Relaxed structures from a DFT study of a 4-layer stack of InSe in AbbA CaaC AbbA BccB stacking; sites lettered from the bottom, anions in capitals

They can include metastable forms, forms that only their symmetry keeps from distorting, and reference structures, such as a clean host or a free molecule. Many lattices were held, and may come from another functional.

A free-standing sheet (8 In and 8 Se atoms), relaxed in r2SCAN+rVV10:
16
Lattice="3.4685 -2.0026 0 3.4685 2.0026 0 0 0 45" pbc="T T F"
Se 0 0 7.118
In 2.312 0 8.398
In 2.312 0 11.187
Se 0 0 12.466
Se 4.625 0 15.594
In 0 0 16.873
In 0 0 19.661
Se 4.625 0 20.941
Se 0 0 24.061
In 2.312 0 25.34
In 2.312 0 28.128
Se 0 0 29.407
Se 2.312 0 32.533
In 4.625 0 33.812
In 4.625 0 36.6
Se 2.312 0 37.88

A free-standing sheet (8 In and 8 Se atoms), relaxed in rev-vdW-DF2:
16
Lattice="3.4942 -2.0174 0 3.4942 2.0174 0 0 0 46" pbc="T T F"
Se 0 0 7.672
In 2.329 0 8.97
In 2.329 0 11.775
Se 0 0 13.076
Se 4.659 0 16.089
In 0 0 17.39
In 0 0 20.196
Se 4.659 0 21.497
Se 0 0 24.505
In 2.329 0 25.805
In 2.329 0 28.61
Se 0 0 29.912
Se 2.329 0 32.923
In 4.659 0 34.224
In 4.659 0 37.028
Se 2.329 0 38.327

A free-standing sheet (8 In and 8 Se atoms), relaxed in optB86b-vdW:
16
Lattice="3.4831 -2.011 0 3.4831 2.011 0 0 0 46" pbc="T T F"
Se 0 0 7.663
In 2.322 0 8.968
In 2.322 0 11.766
Se 0 0 13.072
Se 4.644 0 16.085
In 0 0 17.391
In 0 0 20.19
Se 4.644 0 21.497
Se 0 0 24.505
In 2.322 0 25.81
In 2.322 0 28.609
Se 0 0 29.916
Se 2.322 0 32.927
In 4.644 0 34.233
In 4.644 0 37.031
Se 2.322 0 38.336

A free-standing sheet (8 In and 8 Se atoms), relaxed in LDA:
16
Lattice="3.422 -1.9757 0 3.422 1.9757 0 0 0 45" pbc="T T F"
Se 0 0 7.573
In 2.281 0 8.855
In 2.281 0 11.597
Se 0 0 12.882
Se 4.563 0 15.75
In 0 0 17.037
In 0 0 19.78
Se 4.563 0 21.067
Se 0 0 23.935
In 2.281 0 25.22
In 2.281 0 27.964
Se 0 0 29.25
Se 2.281 0 32.117
In 4.563 0 33.403
In 4.563 0 36.145
Se 2.281 0 37.427
